Relaxed structures from a DFT study of these cases:
- WF6 adsorbed on a full inhibitor layer of acetic acid (bound by AcOH → C2H3O2* + ½ H2; 5.6 per nm²) on bare TiN(100)
- the reaction [C2H3O2]* + WF6 → F* + [C2H3O2]WF5* at a full inhibitor layer of acetic acid (bound by AcOH → C2H3O2* + ½ H2; 5.6 per nm²) on bare TiN(100)
- the reaction WF6 → WF5* + F* at a full inhibitor layer of acetic acid (bound by AcOH → C2H3O2* + ½ H2; 5.6 per nm²) on bare TiN(100)
- WF6 adsorbed on a full inhibitor layer of acetic acid (bound by AcOH → C2H3O2* + ½ H2; 5.6 per nm²), less one molecule per cell, on bare TiN(100)
- the reaction [C2H3O2]* + WF6 → F* + [C2H3O2]WF5* at a full inhibitor layer of acetic acid (bound by AcOH → C2H3O2* + ½ H2; 5.6 per nm²), less one molecule per cell, on bare TiN(100)

They can include metastable forms and reference structures, such as a clean host or a free molecule. Learned potentials proposed many of the starting structures, and made any amorphous part.

A slab (C20F6H30N80O20Ti80W, net moment 0.9 μB), relaxed in r2SCAN+rVV10 with the first 80 atoms held:
237
Lattice="13.3585 0 0 0 13.3585 0 0 0 27.5" pbc="T T F"
N 0 0 6
N 6.679 0 6
Ti 4.676 0.668 6
Ti 11.355 0.668 6
N 2.672 1.336 6
N 9.351 1.336 6
Ti 0.668 2.004 6
Ti 7.347 2.004 6
N 5.343 2.672 6
N 12.023 2.672 6
Ti 3.34 3.34 6
Ti 10.019 3.34 6
N 1.336 4.008 6
N 8.015 4.008 6
Ti 6.011 4.676 6
Ti 12.691 4.676 6
N 4.008 5.343 6
N 10.687 5.343 6
Ti 2.004 6.011 6
Ti 8.683 6.011 6
N 0 6.679 6
N 6.679 6.679 6
Ti 4.676 7.347 6
Ti 11.355 7.347 6
N 2.672 8.015 6
N 9.351 8.015 6
Ti 0.668 8.683 6
Ti 7.347 8.683 6
N 5.343 9.351 6
N 12.023 9.351 6
Ti 3.34 10.019 6
Ti 10.019 10.019 6
N 1.336 10.687 6
N 8.015 10.687 6
Ti 6.011 11.355 6
Ti 12.691 11.355 6
N 4.008 12.023 6
N 10.687 12.023 6
Ti 2.004 12.691 6
Ti 8.683 12.691 6
Ti 0 0 8.112
Ti 6.679 0 8.112
N 4.676 0.668 8.112
N 11.355 0.668 8.112
Ti 2.672 1.336 8.112
Ti 9.351 1.336 8.112
N 0.668 2.004 8.112
N 7.347 2.004 8.112
Ti 5.343 2.672 8.112
Ti 12.023 2.672 8.112
N 3.34 3.34 8.112
N 10.019 3.34 8.112
Ti 1.336 4.008 8.112
Ti 8.015 4.008 8.112
N 6.011 4.676 8.112
N 12.691 4.676 8.112
Ti 4.008 5.343 8.112
Ti 10.687 5.343 8.112
N 2.004 6.011 8.112
N 8.683 6.011 8.112
Ti 0 6.679 8.112
Ti 6.679 6.679 8.112
N 4.676 7.347 8.112
N 11.355 7.347 8.112
Ti 2.672 8.015 8.112
Ti 9.351 8.015 8.112
N 0.668 8.683 8.112
N 7.347 8.683 8.112
Ti 5.343 9.351 8.112
Ti 12.023 9.351 8.112
N 3.34 10.019 8.112
N 10.019 10.019 8.112
Ti 1.336 10.687 8.112
Ti 8.015 10.687 8.112
N 6.011 11.355 8.112
N 12.691 11.355 8.112
Ti 4.008 12.023 8.112
Ti 10.687 12.023 8.112
N 2.004 12.691 8.112
N 8.683 12.691 8.112
Ti 4.675 0.662 10.224
Ti 11.353 0.663 10.225
Ti 0.664 2.005 10.223
Ti 7.356 1.991 10.228
Ti 3.344 3.341 10.222
Ti 10.022 3.342 10.225
Ti 6.013 4.674 10.209
Ti 12.692 4.678 10.236
N 4.007 5.346 10.249
Ti 1.999 6.009 10.221
Ti 8.68 6.007 10.222
Ti 11.359 7.343 10.223
Ti 4.664 7.356 10.219
Ti 0.667 8.685 10.223
Ti 7.345 8.681 10.225
Ti 3.343 10.032 10.221
Ti 10.01 10.01 10.222
Ti 5.999 11.368 10.23
Ti 12.69 11.358 10.214
Ti 2.024 12.698 10.22
Ti 8.684 12.683 10.236
N 0.006 0 10.258
N 6.683 -0.001 10.268
N 2.674 1.343 10.261
N 9.357 1.332 10.263
N 5.348 2.666 10.257
N 12.023 2.672 10.254
N 1.336 4.007 10.258
N 8.016 4.001 10.253
N 10.688 5.344 10.259
N 0.001 6.68 10.261
N 6.674 6.679 10.252
N 2.667 8.022 10.258
N 9.349 8.008 10.255
N 5.342 9.355 10.255
N 12.019 9.351 10.252
N 1.337 10.692 10.252
N 8.007 10.685 10.263
N 4.008 12.026 10.258
N 10.683 12.017 10.256
N 6.011 4.674 12.237
N 12.687 11.354 12.239
N 11.374 0.633 12.296
N 4.671 0.684 12.314
N 0.647 1.993 12.286
N 7.374 1.983 12.283
N 3.374 3.356 12.287
N 10.01 3.364 12.291
N 2.015 5.994 12.286
N 8.649 5.993 12.292
N 4.654 7.377 12.28
N 11.376 7.359 12.29
N 7.352 8.647 12.284
N 0.654 8.719 12.288
N 3.335 10.022 12.326
N 9.984 9.993 12.285
N 5.994 11.369 12.269
N 2.029 12.715 12.265
N 8.699 12.678 12.345
Ti 6.694 0.003 12.403
Ti 9.379 1.331 12.381
Ti 2.678 1.357 12.386
Ti 5.359 2.68 12.368
Ti 12.027 2.678 12.365
Ti 1.335 4.009 12.377
Ti 8.013 4.001 12.366
N 12.693 4.68 12.366
Ti 4.01 5.345 12.355
Ti 10.687 5.348 12.377
Ti 0.007 6.682 12.384
Ti 6.663 6.67 12.363
Ti 2.661 8.021 12.375
Ti 9.341 7.99 12.368
Ti 5.328 9.361 12.366
Ti 12.02 9.355 12.358
Ti 1.336 10.696 12.361
Ti 8.009 10.666 12.375
Ti 10.685 12.002 12.367
Ti 13.354 13.353 12.377
Ti 4.002 12.04 12.548
O 1.173 11.017 14.349
F 3.946 12.034 14.323
O 9.745 1.521 14.398
O 2.535 1.713 14.374
O 11.759 2.51 14.36
O 5.687 2.841 14.37
O 1.537 3.721 14.365
O 7.701 3.831 14.373
O 4.29 5.55 14.354
O 10.493 5.66 14.375
O 6.299 6.55 14.387
O 0.319 6.904 14.386
O 9.471 7.66 14.394
O 2.336 7.888 14.37
O 5.675 9.455 14.359
O 11.806 9.635 14.369
O 7.69 10.44 14.379
O 10.785 11.634 14.39
O 0.198 13.034 14.364
O 6.704 13.336 14.383
C 5.23 6.161 14.944
C 6.724 9.84 14.948
C 11.176 10.566 14.95
C 0.725 12.036 14.949
C 10.773 2 14.964
C 2.084 2.743 14.958
C 6.703 3.312 14.958
C 9.967 6.645 14.968
C 1.308 7.445 14.963
H 8.879 12.563 15.582
C 6.81 13.021 15.588
O 5.771 12.732 16.276
C 8.141 12.994 16.258
H 8.443 0.666 16.442
C 2.206 2.812 16.446
C 5.025 6.471 16.395
H 4.476 7.417 16.436
H 7.292 8.514 16.448
C 6.86 9.519 16.4
H 9.878 9.812 16.398
C 10.825 10.36 16.391
C 0.786 12.06 16.441
C 10.846 1.948 16.461
C 6.734 3.267 16.456
C 9.957 6.594 16.466
C 1.276 7.551 16.456
H 3.242 2.628 16.729
H 10.879 0.903 16.776
H 11.733 2.466 16.815
H 7.618 2.715 16.778
H 1.861 3.775 16.813
H 6.839 4.281 16.843
H 9.617 5.611 16.791
H 10.985 6.716 16.817
H 0.251 7.658 16.804
H 1.895 8.381 16.792
H 1.449 11.286 16.815
H 13.135 11.912 16.833
H 1.131 13.036 16.775
H 1.621 2.008 16.893
H 9.952 2.397 16.896
H 5.848 2.791 16.865
H 4.419 5.701 16.868
H 1.679 6.623 16.871
H 5.971 6.602 16.915
H 9.335 7.378 16.89
H 5.889 9.507 16.888
H 11.576 9.751 16.891
H 7.53 10.211 16.902
H 10.675 11.306 16.906
H 8.091 12.464 17.206
F 3.382 0.137 17.355
F 3.997 10.974 17.516
W 4.865 12.579 18.006
F 5.724 0.844 18.478
F 6.365 11.661 18.652
F 4.132 12.485 19.727

A slab (C20F6H30N80O20Ti80W), relaxed in r2SCAN+rVV10 with the first 80 atoms held:
237
Lattice="13.3585 0 0 0 13.3585 0 0 0 27.5" pbc="T T F"
N 0 0 6
N 6.679 0 6
Ti 4.676 0.668 6
Ti 11.355 0.668 6
N 2.672 1.336 6
N 9.351 1.336 6
Ti 0.668 2.004 6
Ti 7.347 2.004 6
N 5.343 2.672 6
N 12.023 2.672 6
Ti 3.34 3.34 6
Ti 10.019 3.34 6
N 1.336 4.008 6
N 8.015 4.008 6
Ti 6.011 4.676 6
Ti 12.691 4.676 6
N 4.008 5.343 6
N 10.687 5.343 6
Ti 2.004 6.011 6
Ti 8.683 6.011 6
N 0 6.679 6
N 6.679 6.679 6
Ti 4.676 7.347 6
Ti 11.355 7.347 6
N 2.672 8.015 6
N 9.351 8.015 6
Ti 0.668 8.683 6
Ti 7.347 8.683 6
N 5.343 9.351 6
N 12.023 9.351 6
Ti 3.34 10.019 6
Ti 10.019 10.019 6
N 1.336 10.687 6
N 8.015 10.687 6
Ti 6.011 11.355 6
Ti 12.691 11.355 6
N 4.008 12.023 6
N 10.687 12.023 6
Ti 2.004 12.691 6
Ti 8.683 12.691 6
Ti 0 0 8.112
Ti 6.679 0 8.112
N 4.676 0.668 8.112
N 11.355 0.668 8.112
Ti 2.672 1.336 8.112
Ti 9.351 1.336 8.112
N 0.668 2.004 8.112
N 7.347 2.004 8.112
Ti 5.343 2.672 8.112
Ti 12.023 2.672 8.112
N 3.34 3.34 8.112
N 10.019 3.34 8.112
Ti 1.336 4.008 8.112
Ti 8.015 4.008 8.112
N 6.011 4.676 8.112
N 12.691 4.676 8.112
Ti 4.008 5.343 8.112
Ti 10.687 5.343 8.112
N 2.004 6.011 8.112
N 8.683 6.011 8.112
Ti 0 6.679 8.112
Ti 6.679 6.679 8.112
N 4.676 7.347 8.112
N 11.355 7.347 8.112
Ti 2.672 8.015 8.112
Ti 9.351 8.015 8.112
N 0.668 8.683 8.112
N 7.347 8.683 8.112
Ti 5.343 9.351 8.112
Ti 12.023 9.351 8.112
N 3.34 10.019 8.112
N 10.019 10.019 8.112
Ti 1.336 10.687 8.112
Ti 8.015 10.687 8.112
N 6.011 11.355 8.112
N 12.691 11.355 8.112
Ti 4.008 12.023 8.112
Ti 10.687 12.023 8.112
N 2.004 12.691 8.112
N 8.683 12.691 8.112
Ti 4.671 0.67 10.223
Ti 11.356 0.661 10.233
Ti 0.661 2.003 10.233
Ti 7.355 1.994 10.217
N 5.345 2.67 10.246
Ti 3.337 3.343 10.221
Ti 10.02 3.341 10.226
Ti 6.01 4.676 10.204
Ti 12.69 4.674 10.236
N 4.006 5.348 10.25
Ti 1.998 6.01 10.224
Ti 8.682 6.007 10.221
N 6.675 6.68 10.248
Ti 11.362 7.345 10.224
Ti 4.668 7.357 10.218
Ti 0.67 8.695 10.221
Ti 7.351 8.679 10.22
Ti 3.334 10.029 10.225
Ti 10.016 10.016 10.223
Ti 6.011 11.354 10.219
Ti 12.705 11.357 10.227
Ti 2.003 12.689 10.23
Ti 8.685 12.686 10.231
N 0.003 0.001 10.263
N 2.668 1.338 10.261
N 9.356 1.332 10.259
N 12.019 2.671 10.26
N 1.333 4.007 10.259
N 8.014 4.003 10.25
N 10.688 5.345 10.258
N 0.002 6.681 10.264
N 2.669 8.018 10.258
N 9.353 8.01 10.255
N 5.341 9.353 10.257
N 12.021 9.353 10.257
N 1.341 10.691 10.259
N 8.015 10.685 10.256
N 4.008 12.026 10.262
N 10.69 12.018 10.264
N 6.68 13.356 10.253
N 6.009 4.675 12.232
N 6.014 11.354 12.244
N 11.356 0.646 12.295
N 4.665 0.703 12.28
N 0.644 2.01 12.294
N 7.36 1.976 12.28
Ti 5.35 2.675 12.347
N 3.368 3.356 12.288
N 9.996 3.368 12.28
N 2.017 5.988 12.281
N 8.65 5.993 12.294
N 4.658 7.376 12.281
N 11.379 7.359 12.291
N 7.356 8.648 12.284
N 0.654 8.701 12.263
N 3.353 10.023 12.332
N 9.991 9.999 12.282
N 12.713 11.354 12.268
N 2.023 12.694 12.325
Ti 9.357 1.32 12.379
Ti 2.672 1.362 12.374
Ti 12.011 2.673 12.37
Ti 1.333 4.002 12.378
Ti 8.003 4.002 12.356
N 12.691 4.68 12.359
Ti 4.015 5.345 12.354
Ti 10.679 5.352 12.374
Ti 0.002 6.678 12.388
Ti 6.67 6.67 12.354
Ti 2.669 8.021 12.373
Ti 9.342 7.994 12.367
Ti 5.347 9.353 12.371
Ti 12.026 9.36 12.373
Ti 8.013 10.673 12.371
Ti 4.012 12.04 12.385
Ti 10.68 12.016 12.384
N 8.686 12.682 12.366
Ti 0.004 13.352 12.392
Ti 6.688 13.356 12.367
Ti 1.347 10.683 12.521
F 1.326 10.551 14.295
O 0.04 0.036 14.392
O 9.634 1.579 14.387
O 2.593 1.717 14.394
O 11.618 2.627 14.373
O 5.66 2.818 14.363
O 1.588 3.726 14.395
O 7.668 3.825 14.377
O 4.323 5.543 14.374
O 10.526 5.685 14.384
O 6.325 6.559 14.367
O 0.335 6.852 14.372
O 9.51 7.689 14.382
O 2.364 7.806 14.366
O 5.688 9.485 14.37
O 11.805 9.653 14.374
O 7.709 10.462 14.377
O 10.838 11.677 14.37
O 4.338 12.275 14.375
O 6.358 13.247 14.36
C 10.544 2.267 14.936
C 6.682 3.276 14.95
C 5.274 6.155 14.944
C 2.218 2.786 14.962
C 10.091 6.724 14.962
C 1.387 7.26 14.954
C 6.718 9.928 14.957
C 11.246 10.628 14.956
C 5.317 12.832 14.952
C 0.304 13.333 15.605
H 13.145 1.983 16.052
O 0.957 12.333 16.097
H 9.578 3.562 16.245
C 10.294 2.742 16.335
C 2.591 2.975 16.401
C 6.74 3.133 16.442
H 3.526 3.541 16.397
C 5.129 6.464 16.403
C 10.331 6.847 16.435
C 1.5 7.011 16.423
C 6.779 9.788 16.448
C 10.993 10.528 16.426
C 5.232 13.034 16.431
H 1.92 6.007 16.533
H 4.653 7.447 16.467
H 9.984 10.119 16.54
H 4.565 0.522 16.609
C 13.204 1.023 16.561
H 11.239 7.445 16.555
H 7.316 2.23 16.657
H 7.277 8.838 16.662
H 11.202 3.117 16.798
F 3.062 10.605 16.764
H 6.212 13.254 16.847
H 12.198 0.758 16.899
H 2.757 2.021 16.898
H 9.836 1.958 16.937
H 5.745 3.01 16.863
H 1.839 3.562 16.924
H 7.255 3.979 16.894
H 4.484 5.742 16.9
H 10.497 5.873 16.888
H 6.102 6.521 16.887
H 0.521 7.03 16.894
H 9.515 7.38 16.92
H 2.165 7.733 16.889
H 5.779 9.761 16.874
H 11.708 9.866 16.904
H 7.373 10.59 16.883
H 11.01 11.514 16.888
H 4.78 12.169 16.908
F 0.64 9.786 17.109
H 0.488 1.06 17.438
W 1.573 11.329 17.611
F 2.519 12.871 18.146
F 0.058 11.97 18.513
F 2.086 10.541 19.228

A slab (C20F6H30N80O20Ti80W), relaxed in r2SCAN+rVV10 with the first 80 atoms held:
237
Lattice="13.3585 0 0 0 13.3585 0 0 0 27.5" pbc="T T F"
N 0 0 6
N 6.679 0 6
Ti 4.676 0.668 6
Ti 11.355 0.668 6
N 2.672 1.336 6
N 9.351 1.336 6
Ti 0.668 2.004 6
Ti 7.347 2.004 6
N 5.343 2.672 6
N 12.023 2.672 6
Ti 3.34 3.34 6
Ti 10.019 3.34 6
N 1.336 4.008 6
N 8.015 4.008 6
Ti 6.011 4.676 6
Ti 12.691 4.676 6
N 4.008 5.343 6
N 10.687 5.343 6
Ti 2.004 6.011 6
Ti 8.683 6.011 6
N 0 6.679 6
N 6.679 6.679 6
Ti 4.676 7.347 6
Ti 11.355 7.347 6
N 2.672 8.015 6
N 9.351 8.015 6
Ti 0.668 8.683 6
Ti 7.347 8.683 6
N 5.343 9.351 6
N 12.023 9.351 6
Ti 3.34 10.019 6
Ti 10.019 10.019 6
N 1.336 10.687 6
N 8.015 10.687 6
Ti 6.011 11.355 6
Ti 12.691 11.355 6
N 4.008 12.023 6
N 10.687 12.023 6
Ti 2.004 12.691 6
Ti 8.683 12.691 6
Ti 0 0 8.112
Ti 6.679 0 8.112
N 4.676 0.668 8.112
N 11.355 0.668 8.112
Ti 2.672 1.336 8.112
Ti 9.351 1.336 8.112
N 0.668 2.004 8.112
N 7.347 2.004 8.112
Ti 5.343 2.672 8.112
Ti 12.023 2.672 8.112
N 3.34 3.34 8.112
N 10.019 3.34 8.112
Ti 1.336 4.008 8.112
Ti 8.015 4.008 8.112
N 6.011 4.676 8.112
N 12.691 4.676 8.112
Ti 4.008 5.343 8.112
Ti 10.687 5.343 8.112
N 2.004 6.011 8.112
N 8.683 6.011 8.112
Ti 0 6.679 8.112
Ti 6.679 6.679 8.112
N 4.676 7.347 8.112
N 11.355 7.347 8.112
Ti 2.672 8.015 8.112
Ti 9.351 8.015 8.112
N 0.668 8.683 8.112
N 7.347 8.683 8.112
Ti 5.343 9.351 8.112
Ti 12.023 9.351 8.112
N 3.34 10.019 8.112
N 10.019 10.019 8.112
Ti 1.336 10.687 8.112
Ti 8.015 10.687 8.112
N 6.011 11.355 8.112
N 12.691 11.355 8.112
Ti 4.008 12.023 8.112
Ti 10.687 12.023 8.112
N 2.004 12.691 8.112
N 8.683 12.691 8.112
Ti 4.671 0.67 10.224
Ti 11.356 0.66 10.234
Ti 0.661 2.004 10.232
Ti 7.355 1.993 10.218
N 5.345 2.67 10.246
Ti 3.337 3.343 10.222
Ti 10.019 3.342 10.226
N 8.014 4.003 10.25
Ti 6.01 4.676 10.205
Ti 12.69 4.675 10.236
N 4.006 5.348 10.25
Ti 1.998 6.01 10.223
Ti 8.682 6.007 10.221
N 6.675 6.68 10.248
Ti 11.363 7.345 10.225
Ti 4.668 7.357 10.217
Ti 0.67 8.695 10.221
Ti 7.35 8.679 10.219
Ti 3.333 10.029 10.224
Ti 10.016 10.016 10.223
Ti 6.012 11.354 10.219
Ti 12.705 11.356 10.227
Ti 2.003 12.689 10.231
Ti 8.685 12.686 10.232
N 0.002 0.001 10.263
N 2.668 1.338 10.262
N 9.356 1.332 10.259
N 12.019 2.671 10.26
N 1.333 4.007 10.259
N 10.687 5.345 10.259
N 0.002 6.681 10.264
N 2.669 8.018 10.257
N 9.353 8.01 10.254
N 5.341 9.354 10.256
N 12.021 9.353 10.257
N 1.341 10.691 10.259
N 8.015 10.685 10.256
N 4.008 12.027 10.262
N 10.69 12.018 10.265
N 6.68 13.356 10.254
N 6.009 4.675 12.232
N 6.013 11.354 12.243
N 11.355 0.645 12.296
N 4.665 0.703 12.281
N 0.644 2.01 12.293
N 7.359 1.976 12.28
Ti 5.35 2.676 12.348
N 3.369 3.357 12.289
N 9.996 3.368 12.28
N 2.017 5.988 12.28
N 8.65 5.994 12.293
N 4.659 7.377 12.28
N 11.379 7.359 12.292
N 7.355 8.648 12.283
N 0.655 8.701 12.263
N 3.353 10.024 12.33
N 9.991 9.999 12.282
N 12.714 11.354 12.268
N 2.023 12.694 12.326
Ti 9.357 1.317 12.379
Ti 2.673 1.363 12.375
Ti 12.01 2.674 12.37
Ti 1.333 4.002 12.377
Ti 8.003 4.002 12.355
N 12.691 4.681 12.361
Ti 4.015 5.345 12.354
Ti 10.679 5.354 12.376
Ti 0.004 6.677 12.39
Ti 6.67 6.671 12.354
Ti 2.67 8.022 12.371
Ti 9.341 7.995 12.365
Ti 5.347 9.353 12.37
Ti 12.027 9.358 12.371
Ti 8.013 10.673 12.371
Ti 4.01 12.039 12.383
Ti 10.681 12.015 12.387
N 8.686 12.682 12.368
Ti 0.004 13.353 12.391
Ti 6.687 13.355 12.369
Ti 1.347 10.684 12.522
F 1.329 10.551 14.296
O 0.036 0.036 14.391
O 9.632 1.576 14.386
O 2.593 1.718 14.396
O 11.615 2.628 14.374
O 5.661 2.82 14.364
O 1.586 3.726 14.394
O 7.67 3.826 14.376
O 4.324 5.545 14.375
O 10.511 5.685 14.387
O 6.327 6.559 14.366
O 0.341 6.851 14.375
O 9.498 7.691 14.38
O 2.369 7.807 14.36
O 5.685 9.487 14.369
O 11.806 9.647 14.371
O 7.706 10.463 14.378
O 10.842 11.672 14.375
O 4.332 12.272 14.373
O 6.353 13.246 14.364
C 10.541 2.266 14.936
C 5.276 6.155 14.944
C 2.216 2.787 14.962
C 6.684 3.279 14.951
C 10.058 6.717 14.964
C 1.394 7.263 14.953
C 6.712 9.935 14.957
C 11.245 10.617 14.956
C 5.308 12.833 14.952
C 0.279 13.327 15.608
H 13.139 1.984 16.041
O 0.887 12.305 16.111
H 9.572 3.561 16.238
C 10.288 2.741 16.334
C 2.585 2.98 16.402
C 6.742 3.136 16.443
H 3.518 3.552 16.399
C 5.137 6.459 16.404
C 10.243 6.812 16.448
C 1.513 7.021 16.422
C 6.763 9.809 16.45
C 10.977 10.506 16.423
C 5.213 13.046 16.429
H 1.93 6.017 16.536
H 4.668 7.445 16.474
H 9.934 10.189 16.523
H 4.594 0.573 16.589
C 13.193 1.028 16.557
H 11.23 7.251 16.616
H 7.29 2.215 16.657
H 7.239 8.851 16.677
H 11.194 3.117 16.799
F 3.015 10.605 16.799
H 12.186 0.773 16.902
H 2.754 2.028 16.901
H 9.826 1.958 16.935
H 5.744 3.043 16.866
H 1.829 3.565 16.921
H 7.282 3.966 16.894
H 4.489 5.739 16.901
H 10.232 5.825 16.905
H 6.112 6.508 16.885
H 0.537 7.046 16.899
H 9.498 7.466 16.894
H 2.183 7.743 16.88
H 5.759 9.805 16.869
H 11.628 9.773 16.888
H 7.368 10.604 16.881
H 11.08 11.475 16.909
H 4.707 12.21 16.905
H 6.197 13.217 16.859
F 0.606 9.779 17.181
H 0.48 1.067 17.431
W 1.527 11.34 17.642
F 2.473 12.9 18.119
F 0.018 11.996 18.546
F 2.064 10.605 19.275

A slab (C20F6H30N80O20Ti80W, net moment 0.9 μB), relaxed in r2SCAN+rVV10 with the first 80 atoms held:
237
Lattice="13.3585 0 0 0 13.3585 0 0 0 27.5" pbc="T T F"
N 0 0 6
N 6.679 0 6
Ti 4.676 0.668 6
Ti 11.355 0.668 6
N 2.672 1.336 6
N 9.351 1.336 6
Ti 0.668 2.004 6
Ti 7.347 2.004 6
N 5.343 2.672 6
N 12.023 2.672 6
Ti 3.34 3.34 6
Ti 10.019 3.34 6
N 1.336 4.008 6
N 8.015 4.008 6
Ti 6.011 4.676 6
Ti 12.691 4.676 6
N 4.008 5.343 6
N 10.687 5.343 6
Ti 2.004 6.011 6
Ti 8.683 6.011 6
N 0 6.679 6
N 6.679 6.679 6
Ti 4.676 7.347 6
Ti 11.355 7.347 6
N 2.672 8.015 6
N 9.351 8.015 6
Ti 0.668 8.683 6
Ti 7.347 8.683 6
N 5.343 9.351 6
N 12.023 9.351 6
Ti 3.34 10.019 6
Ti 10.019 10.019 6
N 1.336 10.687 6
N 8.015 10.687 6
Ti 6.011 11.355 6
Ti 12.691 11.355 6
N 4.008 12.023 6
N 10.687 12.023 6
Ti 2.004 12.691 6
Ti 8.683 12.691 6
Ti 0 0 8.112
Ti 6.679 0 8.112
N 4.676 0.668 8.112
N 11.355 0.668 8.112
Ti 2.672 1.336 8.112
Ti 9.351 1.336 8.112
N 0.668 2.004 8.112
N 7.347 2.004 8.112
Ti 5.343 2.672 8.112
Ti 12.023 2.672 8.112
N 3.34 3.34 8.112
N 10.019 3.34 8.112
Ti 1.336 4.008 8.112
Ti 8.015 4.008 8.112
N 6.011 4.676 8.112
N 12.691 4.676 8.112
Ti 4.008 5.343 8.112
Ti 10.687 5.343 8.112
N 2.004 6.011 8.112
N 8.683 6.011 8.112
Ti 0 6.679 8.112
Ti 6.679 6.679 8.112
N 4.676 7.347 8.112
N 11.355 7.347 8.112
Ti 2.672 8.015 8.112
Ti 9.351 8.015 8.112
N 0.668 8.683 8.112
N 7.347 8.683 8.112
Ti 5.343 9.351 8.112
Ti 12.023 9.351 8.112
N 3.34 10.019 8.112
N 10.019 10.019 8.112
Ti 1.336 10.687 8.112
Ti 8.015 10.687 8.112
N 6.011 11.355 8.112
N 12.691 11.355 8.112
Ti 4.008 12.023 8.112
Ti 10.687 12.023 8.112
N 2.004 12.691 8.112
N 8.683 12.691 8.112
Ti 4.671 0.67 10.223
Ti 11.356 0.66 10.232
Ti 0.662 2.003 10.23
Ti 7.355 1.993 10.217
N 5.345 2.67 10.246
Ti 3.337 3.343 10.221
Ti 10.02 3.341 10.226
Ti 6.01 4.676 10.204
Ti 12.69 4.674 10.236
N 4.006 5.348 10.25
Ti 1.998 6.01 10.223
Ti 8.682 6.007 10.22
N 6.675 6.68 10.248
Ti 11.362 7.345 10.224
Ti 4.669 7.357 10.217
Ti 0.67 8.696 10.221
Ti 7.351 8.679 10.219
Ti 3.333 10.029 10.223
Ti 10.016 10.016 10.223
Ti 6.011 11.354 10.219
Ti 12.705 11.357 10.225
Ti 2.002 12.689 10.228
Ti 8.685 12.686 10.231
N 0.002 0.001 10.267
N 2.668 1.338 10.261
N 9.356 1.332 10.26
N 12.019 2.671 10.261
N 1.333 4.006 10.26
N 8.014 4.003 10.25
N 10.688 5.345 10.259
N 0.002 6.681 10.264
N 2.669 8.018 10.258
N 9.353 8.01 10.254
N 5.341 9.354 10.257
N 12.02 9.354 10.258
N 1.341 10.691 10.258
N 8.015 10.685 10.256
N 4.007 12.027 10.263
N 10.689 12.018 10.264
N 6.68 13.356 10.254
N 6.009 4.675 12.232
N 6.013 11.354 12.243
N 11.357 0.644 12.293
N 4.665 0.703 12.28
N 0.645 2.007 12.291
N 7.36 1.976 12.28
Ti 5.351 2.676 12.348
N 3.369 3.357 12.288
N 9.996 3.368 12.279
N 2.017 5.988 12.28
N 8.65 5.994 12.293
N 4.658 7.377 12.28
N 11.379 7.36 12.291
N 7.355 8.648 12.283
N 0.654 8.701 12.261
N 3.353 10.024 12.33
N 9.991 9.999 12.281
N 12.713 11.357 12.266
N 2.021 12.696 12.326
Ti 9.356 1.319 12.38
Ti 2.674 1.363 12.374
Ti 12.011 2.674 12.37
Ti 1.334 4.004 12.379
Ti 8.003 4.003 12.357
N 12.691 4.68 12.36
Ti 4.016 5.345 12.355
Ti 10.679 5.352 12.375
Ti 0.003 6.678 12.39
Ti 6.671 6.671 12.354
Ti 2.67 8.021 12.373
Ti 9.341 7.994 12.367
Ti 5.347 9.353 12.372
Ti 12.025 9.358 12.373
Ti 8.012 10.673 12.372
Ti 4.011 12.039 12.386
Ti 10.68 12.016 12.386
N 8.685 12.682 12.367
Ti 0.005 13.352 12.405
Ti 6.688 13.355 12.37
Ti 1.346 10.683 12.525
F 1.327 10.536 14.293
O 0.026 0.038 14.393
O 9.634 1.575 14.384
O 2.594 1.719 14.391
O 11.614 2.629 14.37
O 5.662 2.821 14.362
O 1.584 3.725 14.391
O 7.67 3.826 14.374
O 4.323 5.546 14.373
O 10.519 5.685 14.384
O 6.326 6.56 14.365
O 0.339 6.855 14.371
O 9.503 7.689 14.379
O 2.367 7.808 14.359
O 5.686 9.487 14.367
O 11.809 9.653 14.368
O 7.705 10.465 14.375
O 10.841 11.675 14.37
O 4.334 12.274 14.369
O 6.353 13.248 14.362
C 10.543 2.263 14.935
C 6.684 3.28 14.95
C 5.274 6.159 14.943
C 2.214 2.785 14.961
C 10.072 6.719 14.963
C 1.389 7.27 14.953
C 6.712 9.937 14.957
C 11.256 10.628 14.956
C 5.307 12.837 14.952
C 0.307 13.322 15.609
H 13.15 1.978 16.042
O 0.953 12.329 16.084
C 10.295 2.729 16.337
H 9.576 3.547 16.253
C 2.576 2.972 16.402
C 6.741 3.141 16.442
H 3.512 3.539 16.406
C 5.129 6.469 16.401
C 10.275 6.828 16.442
C 1.502 7.042 16.425
C 6.764 9.815 16.448
C 11.02 10.528 16.428
C 5.209 13.049 16.426
H 4.65 7.452 16.464
H 4.54 0.539 16.591
C 13.205 1.022 16.557
H 1.933 6.044 16.55
H 11.189 7.41 16.593
H 10.018 10.107 16.554
H 7.315 2.237 16.66
H 7.255 8.865 16.679
H 11.204 3.104 16.799
F 3.066 10.622 16.85
H 12.197 0.757 16.887
H 9.842 1.94 16.935
H 2.737 2.018 16.901
H 5.745 3.022 16.863
H 1.82 3.561 16.918
H 7.258 3.987 16.891
H 4.487 5.747 16.9
H 10.413 5.848 16.892
H 6.102 6.531 16.884
H 0.521 7.057 16.894
H 9.454 7.368 16.908
H 2.156 7.779 16.881
H 5.76 9.798 16.868
H 11.749 9.873 16.896
H 7.359 10.619 16.877
H 11.034 11.513 16.89
H 4.746 12.189 16.905
H 6.184 13.27 16.852
F 0.659 9.801 17.208
H 0.481 1.061 17.438
W 1.571 11.377 17.68
F 2.485 12.968 18.148
F 0.031 12.058 18.522
F 2.086 10.667 19.339
